Relaxed structures: I41md NbP(001) on Cmcm KCuO2(010)

8 cells of NbP(001) on 4 of KCuO2(010), with [100] along [10-1]; the film is strained by +4.1% and +0.4% in the plane and −1.9% along its normal. The learned potential PET-MAD placed the film on the substrate, for up to three pairs of terminations. DFT then relaxed up to 6 Å on each side of the interface, with the rest of the substrate held and the rest of the film rigid, and the same atoms of each slab alone.

The interface (32 Cu, 32 K, 40 Nb, 64 O and 40 P atoms), relaxed in r2SCAN+rVV10:
208
Lattice="4.301 5.4063 0 -8.6021 10.8126 0 0 0 50.4" pbc="T T F"
K -2.145 6.758 7.354
K 2.156 6.758 7.354
K -6.446 12.165 7.354
K -2.145 12.165 7.354
O 0.006 0.027 8.269
O 0.005 2.677 8.27
O -4.295 5.434 8.269
O 0.006 5.434 8.269
O -4.296 8.083 8.27
O 0.005 8.083 8.27
O -4.295 10.84 8.269
O -4.296 13.489 8.27
Cu 0.002 1.351 9.522
Cu 0.002 4.055 9.45
Cu -4.299 6.758 9.522
Cu 0.002 6.758 9.522
Cu -4.299 9.462 9.45
Cu 0.003 9.462 9.45
Cu -4.299 12.164 9.522
Cu -4.299 14.868 9.45
O -0.002 2.732 10.702
O 0.001 5.377 10.703
O -4.303 8.139 10.702
O -0.002 8.139 10.702
O -4.3 10.783 10.703
O 0.001 10.783 10.703
O -4.303 13.545 10.702
O -4.3 16.189 10.703
K -2.145 4.053 11.788
K 2.156 4.053 11.788
K -6.446 9.459 11.788
K -2.145 9.459 11.788
K 0 1.352 12.953
K -4.301 6.758 12.953
K 0 6.758 12.953
K -4.301 12.164 12.953
O -2.151 5.432 14.043
O 2.151 5.432 14.043
O -2.15 8.084 14.043
O 2.151 8.084 14.043
O -6.452 10.838 14.043
O -2.151 10.838 14.043
O -6.452 13.49 14.043
O -2.151 13.49 14.043
Cu -2.151 4.055 15.237
Cu 2.151 4.055 15.237
Cu -6.452 9.461 15.237
Cu -2.151 9.461 15.237
Cu -2.151 6.758 15.296
Cu 2.151 6.758 15.296
Cu -6.452 12.164 15.296
Cu -2.151 12.164 15.296
O -2.151 2.729 16.49
O 2.151 2.729 16.49
O -2.151 5.381 16.49
O 2.151 5.381 16.49
O -6.452 8.135 16.49
O -2.151 8.135 16.49
O -6.452 10.787 16.49
O -2.151 10.787 16.49
K 0 4.055 17.58
K -4.301 9.461 17.58
K 0 9.461 17.58
K -4.301 14.867 17.58
K -2.151 6.758 18.748
K 2.151 6.758 18.748
K -6.452 12.164 18.748
K -2.151 12.164 18.748
O 0 0.025 19.839
O 0 2.678 19.839
O -4.301 5.432 19.839
O 0 5.432 19.839
O -4.301 8.084 19.839
O 0 8.084 19.839
O -4.301 10.838 19.839
O -4.301 13.49 19.839
Cu 0 4.055 21.032
Cu -4.301 9.461 21.032
Cu 0 9.461 21.032
Cu -4.301 14.867 21.032
Cu 0 1.352 21.092
Cu -4.301 6.758 21.092
Cu 0 6.758 21.092
Cu -4.301 12.164 21.092
O 0 2.729 22.285
O 0 5.381 22.285
O -4.301 8.135 22.285
O 0 8.135 22.285
O -4.301 10.787 22.285
O 0 10.787 22.285
O -4.301 13.541 22.285
O -4.301 16.193 22.285
K -2.151 4.055 23.376
K 2.151 4.055 23.376
K -6.452 9.461 23.376
K -2.151 9.461 23.376
K -0.165 6.855 24.349
K 0.136 1.334 24.544
K -3.92 7 24.655
K -4.63 12.006 24.684
O 2.017 5.721 25.628
O -2.405 10.52 25.716
O -0.944 3.47 25.814
O 1.941 2.852 25.97
Cu 0.799 4.345 25.956
Cu 2.002 7.529 26.016
Cu -0.931 9.562 26.053
O -5.732 8.435 26.192
O -6.682 11.041 26.17
Cu -2.014 12.183 26.244
Cu -1.425 5.148 26.256
O 0.404 8.458 26.486
O -1.917 6.805 26.611
K -5.002 15.056 27.321
Cu -6.344 9.779 27.371
Cu -6.671 12.387 27.364
Cu -0.461 7.216 27.734
K -3.533 9.23 27.745
K -0.745 2.762 28.339
K -3.494 5 28.25
O 1.873 2.615 29.039
O 0.853 7.632 29.139
O -6.29 9.17 29.121
O -4.134 11.682 29.142
O -0.341 0.428 29.228
O -0.988 5.221 29.191
O -3.692 7.241 29.337
O -1.467 9.679 29.262
Nb 1.849 3.013 30.831
Nb 1.075 7.633 30.942
Nb -6.288 9.128 30.92
Nb -4.191 11.76 30.886
Nb -0.901 5.167 30.976
Nb 3.845 5.645 30.979
Nb -1.473 9.814 31.011
Nb -3.683 7.068 31.074
P -0.686 2.694 31.798
P -3.34 4.659 31.866
P 1.472 5.335 31.894
P -3.919 9.46 31.92
P -6.606 11.473 31.861
P -1.786 12.166 31.901
P -4.42 14.129 31.867
P -1.236 7.443 31.961
Nb 0.666 1.678 33.786
Nb -2.006 3.685 33.805
Nb 2.819 4.354 33.835
Nb -5.265 10.46 33.841
Nb -3.105 13.165 33.845
Nb 0.133 6.395 33.86
Nb -2.567 8.438 33.873
Nb -0.412 11.125 33.861
P 0.402 4.027 34.737
P -2.289 6.053 34.743
P 2.557 6.731 34.729
P -4.987 8.09 34.748
P -0.13 8.764 34.749
P -7.679 10.129 34.734
P -2.836 10.804 34.748
P -5.524 12.819 34.738
Nb -0.679 2.683 36.632
Nb -3.367 4.71 36.632
Nb 1.472 5.386 36.632
Nb -1.217 7.413 36.632
Nb -3.905 9.441 36.632
Nb -6.593 11.468 36.632
Nb -1.754 12.144 36.632
Nb -4.442 14.171 36.632
P 1.742 3.022 37.542
P -0.946 5.05 37.542
P 3.893 5.726 37.542
P -3.634 7.077 37.542
P 1.205 7.753 37.542
P -6.322 9.104 37.542
P -1.483 9.78 37.542
P -4.171 11.808 37.542
Nb 0.399 4.034 39.422
Nb -2.289 6.061 39.422
Nb 2.549 6.737 39.422
Nb -4.978 8.089 39.422
Nb -0.139 8.764 39.422
Nb -7.666 10.116 39.422
Nb -2.827 10.792 39.422
Nb -5.515 12.819 39.422
P 0.667 1.668 40.35
P -2.021 3.696 40.35
P 2.817 4.371 40.35
P 0.129 6.399 40.35
P -2.559 8.426 40.35
P -5.247 10.454 40.35
P -0.408 11.129 40.35
P -3.097 13.157 40.35
Nb 1.743 3.024 42.271
Nb -0.945 5.051 42.271
Nb 3.894 5.727 42.271
Nb -3.633 7.079 42.271
Nb 1.206 7.754 42.271
Nb -6.321 9.106 42.271
Nb -1.482 9.782 42.271
Nb -4.17 11.809 42.271
P -0.679 2.685 43.109
P -3.367 4.713 43.109
P 1.472 5.388 43.109
P -1.217 7.416 43.109
P -3.905 9.443 43.109
P -6.593 11.47 43.109
P -1.754 12.146 43.109
P -4.442 14.174 43.109

The strained slab of I41md NbP(001) alone (40 Nb and 40 P atoms), relaxed in r2SCAN+rVV10:
80
Lattice="4.301 5.4063 0 -8.6021 10.8126 0 0 0 25.6" pbc="T T F"
Nb 1.797 3.139 6.735
Nb -0.891 5.167 6.735
Nb 3.947 5.842 6.735
Nb -3.579 7.194 6.735
Nb 1.259 7.87 6.735
Nb -6.268 9.221 6.735
Nb -1.429 9.897 6.735
Nb -4.117 11.924 6.735
P -0.622 2.801 7.467
P -3.311 4.829 7.467
P 1.528 5.505 7.467
P -1.16 7.532 7.467
P -3.848 9.559 7.467
P -6.536 11.587 7.467
P -1.698 12.262 7.467
P -4.386 14.29 7.467
Nb 0.722 1.788 9.393
Nb -1.966 3.815 9.393
Nb 2.872 4.491 9.393
Nb 0.184 6.518 9.393
Nb -2.504 8.546 9.393
Nb -5.192 10.573 9.393
Nb -0.354 11.249 9.393
Nb -3.042 13.276 9.393
P 0.453 4.153 10.321
P -2.235 6.181 10.321
P 2.603 6.856 10.321
P -4.923 8.208 10.321
P -0.085 8.884 10.321
P -7.612 10.235 10.321
P -2.773 10.911 10.321
P -5.461 12.938 10.321
Nb -0.623 2.801 12.204
Nb -3.311 4.829 12.204
Nb 1.528 5.505 12.204
Nb -1.16 7.532 12.204
Nb -3.848 9.559 12.204
Nb -6.536 11.587 12.204
Nb -1.698 12.263 12.204
Nb -4.386 14.29 12.204
P 1.799 3.141 13.114
P -0.889 5.168 13.114
P 3.949 5.844 13.114
P -3.578 7.196 13.114
P 1.261 7.872 13.114
P -6.266 9.223 13.114
P -1.427 9.899 13.114
P -4.115 11.926 13.114
Nb 0.455 4.153 14.994
Nb -2.233 6.18 14.994
Nb 2.606 6.856 14.994
Nb -4.921 8.207 14.994
Nb -0.083 8.883 14.994
Nb -7.609 10.235 14.994
Nb -2.771 10.911 14.994
Nb -5.459 12.938 14.994
P 0.723 1.787 15.922
P -1.965 3.814 15.922
P 2.874 4.49 15.922
P 0.186 6.518 15.922
P -2.502 8.545 15.922
P -5.191 10.572 15.922
P -0.352 11.248 15.922
P -3.04 13.275 15.922
Nb 1.8 3.143 17.843
Nb -0.888 5.17 17.843
Nb 3.95 5.846 17.843
Nb -3.576 7.197 17.843
Nb 1.262 7.873 17.843
Nb -6.265 9.225 17.843
Nb -1.426 9.9 17.843
Nb -4.114 11.928 17.843
P -0.623 2.804 18.681
P -3.311 4.831 18.681
P 1.528 5.507 18.681
P -1.16 7.535 18.681
P -3.848 9.562 18.681
P -6.537 11.589 18.681
P -1.698 12.265 18.681
P -4.386 14.292 18.681
